Relaxed structures from a DFT study of one Ag atom on free-standing pristine monolayer 1T-PtS2

They can include metastable forms and reference structures, such as a clean host or a free molecule. Learned potentials proposed many of the starting structures, and made any amorphous part.

A slab (1 Ag, 16 Pt and 32 S atoms, net moment 1 μB), relaxed in r2SCAN+rVV10:
49
Lattice="14.0943 0 0 -7.0471 12.206 0 0 0 16" pbc="T T F"
S 0.867 2.536 5.92
S 11.462 2.536 5.92
S 4.433 2.562 5.872
S 7.896 2.562 5.872
S -0.883 5.596 5.911
S 2.635 5.599 5.905
S 6.165 5.561 5.872
S 9.693 5.599 5.906
S -2.644 8.647 5.911
S 0.878 8.647 5.911
S 4.404 8.661 5.92
S 7.925 8.661 5.92
S -4.419 11.692 5.92
S -0.883 11.692 5.905
S 2.654 11.693 5.92
S 6.164 11.699 5.926
Pt 2.653 1.534 7.149
Pt 6.164 1.531 7.139
Pt 9.676 1.534 7.15
Pt 4.406 4.577 7.138
Pt 7.923 4.576 7.139
Pt 6.165 7.616 7.15
Pt -0.883 1.53 7.175
Pt 0.881 4.579 7.158
Pt 11.448 4.579 7.158
Pt -0.883 7.63 7.16
Pt 2.641 7.629 7.158
Pt 9.688 7.628 7.159
Pt -6.166 10.68 7.175
Pt -2.644 10.682 7.158
Pt 0.878 10.683 7.158
Pt 4.4 10.68 7.175
S 4.411 0.518 8.396
S 7.917 0.518 8.396
S -0.883 3.566 8.414
S 2.653 3.565 8.395
S 6.164 3.561 8.385
S 9.676 3.565 8.396
S -2.647 6.611 8.406
S 0.881 6.612 8.406
S 4.405 6.601 8.396
S 7.924 6.601 8.396
S -4.402 9.662 8.414
S -0.883 9.667 8.406
S 2.637 9.662 8.414
S 0.854 0.495 8.456
S 11.476 0.495 8.456
S 6.164 9.694 8.456
Ag 6.165 11.699 10.128

A slab (1 Ag, 16 Pt and 32 S atoms, net moment 1 μB), relaxed in r2SCAN+rVV10:
49
Lattice="14.0943 0 0 -7.0471 12.206 0 0 0 16" pbc="T T F"
S 0.879 2.537 5.916
S 7.926 2.544 5.876
S 4.403 2.551 5.885
S 11.449 2.552 5.885
S -0.878 5.599 5.906
S 2.635 5.598 5.906
S 6.158 5.591 5.884
S 9.694 5.592 5.886
S 0.879 8.641 5.905
S 7.926 8.63 5.892
S -2.651 8.651 5.916
S 4.409 8.651 5.915
S -4.393 11.707 5.893
S -0.876 11.696 5.885
S 2.634 11.696 5.884
S 6.15 11.707 5.892
Pt 6.16 1.524 7.131
Pt 9.692 1.524 7.131
Pt 4.403 4.577 7.141
Pt 7.926 4.584 7.131
Pt 11.449 4.578 7.142
Pt 0.879 10.683 7.14
Pt 7.926 10.681 7.095
Pt 2.661 1.53 7.154
Pt 13.191 1.53 7.154
Pt 0.879 4.577 7.158
Pt -0.884 7.631 7.158
Pt 2.641 7.63 7.157
Pt 6.171 7.61 7.153
Pt 9.68 7.611 7.155
Pt -2.631 10.698 7.154
Pt 4.389 10.697 7.153
S 0.879 0.494 8.41
S 4.414 0.517 8.404
S 7.926 0.516 8.376
S 11.438 0.516 8.404
S -0.892 3.565 8.402
S 2.65 3.565 8.402
S 6.17 3.558 8.376
S 9.682 3.558 8.376
S -2.646 6.603 8.402
S 0.879 6.613 8.405
S 4.404 6.602 8.401
S 7.925 6.6 8.404
S -4.42 9.672 8.41
S -0.875 9.671 8.401
S 2.632 9.67 8.401
S 6.177 9.671 8.409
Ag 7.92 10.677 10.124

A slab (1 Ag, 16 Pt and 32 S atoms, net moment 1 μB), relaxed in r2SCAN+rVV10:
49
Lattice="14.0943 0 0 -7.0471 12.206 0 0 0 16" pbc="T T F"
S 0.854 2.558 5.918
S 4.356 2.555 5.919
S 7.919 2.582 5.872
S 11.384 2.582 5.871
S -0.913 5.619 5.904
S 2.605 5.618 5.91
S 6.124 5.619 5.904
S 9.651 5.582 5.871
S -2.683 8.682 5.919
S 0.845 8.667 5.91
S 4.366 8.667 5.91
S 7.893 8.681 5.919
S -4.442 11.719 5.923
S -0.932 11.714 5.919
S 2.605 11.713 5.904
S 6.14 11.713 5.918
Pt 6.14 1.554 7.149
Pt 9.652 1.551 7.137
Pt 13.164 1.554 7.148
Pt 7.893 4.597 7.138
Pt 11.41 4.598 7.137
Pt 9.652 7.637 7.149
Pt 2.605 1.551 7.173
Pt 0.842 4.599 7.157
Pt 4.368 4.599 7.156
Pt -0.919 7.649 7.157
Pt 6.129 7.649 7.156
Pt 2.605 7.65 7.159
Pt -2.679 10.701 7.173
Pt 0.844 10.703 7.157
Pt 4.366 10.703 7.157
Pt 7.888 10.701 7.172
S 7.898 0.539 8.395
S 11.405 0.539 8.394
S -0.93 3.585 8.394
S 2.605 3.587 8.412
S 6.14 3.584 8.395
S 9.652 3.582 8.384
S -2.684 6.622 8.395
S 0.841 6.632 8.405
S 4.369 6.633 8.404
S 7.894 6.623 8.395
S -0.916 9.683 8.413
S 2.606 9.687 8.405
S 6.124 9.682 8.412
S 0.868 0.516 8.454
S 4.34 0.515 8.455
S -4.442 9.716 8.455
Ag -4.445 11.72 10.129

A slab (1 Ag, 16 Pt and 32 S atoms, net moment 1 μB), relaxed in r2SCAN+rVV10:
49
Lattice="14.0943 0 0 -7.0471 12.206 0 0 0 16" pbc="T T F"
S 7.933 2.54 5.885
S 11.443 2.541 5.885
S 0.865 2.552 5.894
S 4.416 2.552 5.894
S -0.884 5.603 5.885
S 2.64 5.588 5.916
S 6.165 5.603 5.885
S 9.688 5.595 5.876
S -2.639 8.643 5.885
S 0.884 8.65 5.906
S 4.397 8.65 5.906
S 7.92 8.643 5.885
S -4.407 11.683 5.894
S -0.89 11.702 5.916
S 2.64 11.693 5.906
S 6.171 11.702 5.916
Pt 2.64 1.527 7.098
Pt 9.688 1.528 7.142
Pt -2.64 4.575 7.131
Pt 7.921 4.575 7.13
Pt -4.407 7.635 7.13
Pt -0.884 7.629 7.142
Pt 6.165 7.629 7.141
Pt 6.177 1.543 7.155
Pt 13.198 1.543 7.155
Pt 0.858 4.582 7.155
Pt 4.423 4.582 7.154
Pt 2.64 7.629 7.158
Pt -2.652 10.662 7.155
Pt 0.878 10.682 7.158
Pt 4.403 10.682 7.158
Pt 7.933 10.662 7.155
S 0.892 0.517 8.411
S 4.389 0.517 8.411
S 7.934 0.516 8.402
S 11.441 0.515 8.402
S 2.64 3.547 8.411
S -0.895 3.568 8.405
S 6.176 3.568 8.404
S 9.687 3.568 8.376
S -2.651 6.609 8.376
S 0.869 6.617 8.402
S 4.412 6.617 8.402
S 7.932 6.609 8.376
S -4.407 9.65 8.404
S -0.884 9.654 8.402
S 2.641 9.664 8.405
S 6.165 9.654 8.402
Ag 2.64 1.529 10.124

A slab (1 Ag, 16 Pt and 32 S atoms, net moment 1 μB), relaxed in r2SCAN+rVV10:
49
Lattice="14.0943 0 0 -7.0471 12.206 0 0 0 16" pbc="T T F"
S 0.882 2.562 5.594
S 4.476 2.613 5.643
S 11.367 2.617 5.634
S 7.923 2.62 5.719
S -0.901 5.643 5.655
S 2.659 5.643 5.657
S 0.879 8.697 5.663
S -4.309 11.775 5.687
S -0.904 11.771 5.664
S 2.659 11.771 5.662
S 6.063 11.777 5.675
S 6.212 5.708 5.799
S 9.636 5.708 5.796
S -2.69 8.671 5.775
S 4.449 8.671 5.774
S 7.927 9.009 6.371
Pt -0.879 1.57 6.81
Pt 2.633 1.567 6.825
Pt 9.699 1.581 6.946
Pt -2.644 4.611 6.929
Pt 0.879 4.606 6.862
Pt 4.4 4.611 6.934
Pt -0.873 7.663 6.934
Pt 2.631 7.664 6.934
Pt 0.879 10.737 6.899
Pt 6.15 1.58 6.95
Pt 7.925 4.633 7.034
Pt -2.657 10.733 6.968
Pt 4.416 10.734 6.963
Pt -4.349 7.673 7.165
Pt 6.107 7.675 7.164
S -0.843 3.556 8.109
S 2.599 3.558 8.115
S 0.879 6.621 8.149
S 7.926 0.548 8.179
S 4.352 0.582 8.181
S 11.502 0.585 8.172
S 6.137 3.592 8.227
S 9.714 3.592 8.224
S -2.546 6.575 8.235
S 4.305 6.578 8.236
S -0.844 9.713 8.173
S 2.604 9.714 8.171
S 7.926 6.618 8.381
S -3.959 9.56 8.549
S 5.721 9.569 8.546
Pt 7.927 10.11 8.534
Ag 0.858 0.797 8.682
S -6.106 11.323 10.406

A slab (1 Ag, 16 Pt and 32 S atoms, net moment 1 μB), relaxed in r2SCAN+rVV10:
49
Lattice="14.0943 0 0 -7.0471 12.206 0 0 0 16" pbc="T T F"
S 0.915 2.589 5.839
S 4.467 2.579 5.824
S 7.942 2.562 5.83
S 11.471 2.597 5.847
S 6.197 5.506 5.79
S -4.377 11.734 5.832
S -0.841 5.646 5.854
S 9.715 5.637 5.858
S 2.688 5.656 5.868
S -2.612 8.688 5.861
S 0.937 8.694 5.889
S 7.916 8.675 5.93
S -0.838 11.726 5.862
S 2.688 11.724 5.88
S 6.203 11.763 5.885
S 4.493 8.726 5.97
Pt -0.831 1.599 7.066
Pt 2.626 1.556 7.075
Pt 6.182 1.555 7.104
Pt 9.728 1.573 7.094
Pt -2.605 4.618 7.101
Pt 0.922 4.63 7.096
Pt 4.437 4.59 7.095
Pt 7.958 4.595 7.091
Pt 6.213 7.598 7.131
Pt -4.38 7.673 7.121
Pt -0.843 7.674 7.112
Pt 2.698 7.681 7.147
Pt -6.118 10.747 7.083
Pt -2.612 10.721 7.098
Pt 0.925 10.723 7.132
Pt 4.463 10.779 7.195
S 4.386 0.547 8.345
S -0.824 3.6 8.345
S 2.654 3.571 8.342
S 6.197 3.582 8.346
S 9.723 3.602 8.348
S -2.611 6.649 8.345
S 7.965 0.567 8.353
S 11.5 0.63 8.378
S 4.454 6.61 8.367
S 7.97 6.606 8.367
S 0.917 6.654 8.362
S -4.372 9.728 8.352
S -0.853 9.708 8.362
S 2.687 9.719 8.408
S 6.285 9.995 8.563
Ag 0.921 0.55 8.853
S 6.686 11.147 10.21

A slab (1 Ag, 16 Pt and 32 S atoms, net moment 1 μB), relaxed in r2SCAN+rVV10:
49
Lattice="14.0943 0 0 -7.0471 12.206 0 0 0 16" pbc="T T F"
Ag 6.195 9.687 5.871
S 4.459 8.685 7.544
S 7.932 8.685 7.544
S 6.196 11.692 7.544
S 0.908 2.579 7.605
S 4.432 2.569 7.595
S 7.96 2.569 7.595
S 11.484 2.579 7.605
S -0.851 5.619 7.616
S 2.661 5.615 7.605
S 6.196 5.614 7.587
S 9.731 5.616 7.605
S -2.604 8.662 7.605
S 0.902 8.662 7.605
S -4.37 11.724 7.587
S -0.851 11.72 7.595
S 2.668 11.725 7.587
Pt 2.672 1.552 8.843
Pt 6.196 1.55 8.841
Pt 9.72 1.552 8.842
Pt 4.433 4.601 8.843
Pt 7.959 4.601 8.843
Pt 6.196 7.651 8.826
Pt -6.134 10.706 8.826
Pt -2.612 10.704 8.843
Pt 0.91 10.704 8.843
Pt 4.432 10.706 8.825
Pt -0.851 1.564 8.851
Pt -2.61 4.604 8.862
Pt 0.907 4.604 8.862
Pt -4.363 7.647 8.852
Pt -0.851 7.65 8.862
Pt 2.661 7.647 8.851
S 0.909 0.519 10.081
S 4.435 0.533 10.09
S 7.957 0.533 10.09
S 11.482 0.519 10.08
S -0.851 3.62 10.129
S 2.678 3.582 10.096
S 6.196 3.584 10.09
S 9.714 3.582 10.095
S -2.583 6.619 10.129
S 0.88 6.619 10.129
S 4.446 6.644 10.081
S 7.945 6.644 10.081
S -4.388 9.694 10.081
S -0.851 9.694 10.096
S 2.685 9.694 10.081
S 6.196 9.688 10.075

A slab (16 Pt and 32 S atoms), relaxed in r2SCAN+rVV10:
48
Lattice="14.0943 0 0 -7.0471 12.206 0 0 0 16" pbc="T T F"
S 0.878 2.544 6.752
S 4.402 2.543 6.75
S 7.927 2.544 6.75
S 11.451 2.544 6.752
S -0.883 5.596 6.753
S 2.64 5.596 6.752
S 6.165 5.597 6.751
S 9.689 5.596 6.752
S -2.644 8.647 6.753
S 0.879 8.647 6.753
S 4.402 8.648 6.752
S 7.927 8.648 6.752
S -4.407 11.698 6.752
S -0.883 11.698 6.752
S 2.642 11.698 6.752
S 6.164 11.699 6.753
Pt -0.883 1.527 8.002
Pt 2.641 1.527 7.999
Pt 6.164 1.527 7.999
Pt 9.688 1.527 8
Pt -2.644 4.578 8.001
Pt 0.879 4.578 8
Pt 4.403 4.578 7.998
Pt 7.926 4.578 7.999
Pt -4.406 7.63 8.001
Pt -0.883 7.63 8.001
Pt 2.641 7.63 8
Pt 6.165 7.63 8
Pt -6.168 10.681 8.001
Pt -2.645 10.681 8.001
Pt 0.879 10.681 8
Pt 4.403 10.682 8.001
S 0.88 0.51 9.25
S 4.403 0.51 9.247
S 7.926 0.51 9.247
S 11.449 0.51 9.25
S -0.883 3.561 9.249
S 2.642 3.561 9.247
S 6.164 3.561 9.246
S 9.687 3.561 9.247
S -2.645 6.612 9.249
S 0.88 6.612 9.249
S 4.403 6.612 9.247
S 7.926 6.612 9.248
S -4.406 9.664 9.249
S -0.883 9.665 9.249
S 2.641 9.664 9.249
S 6.164 9.664 9.249
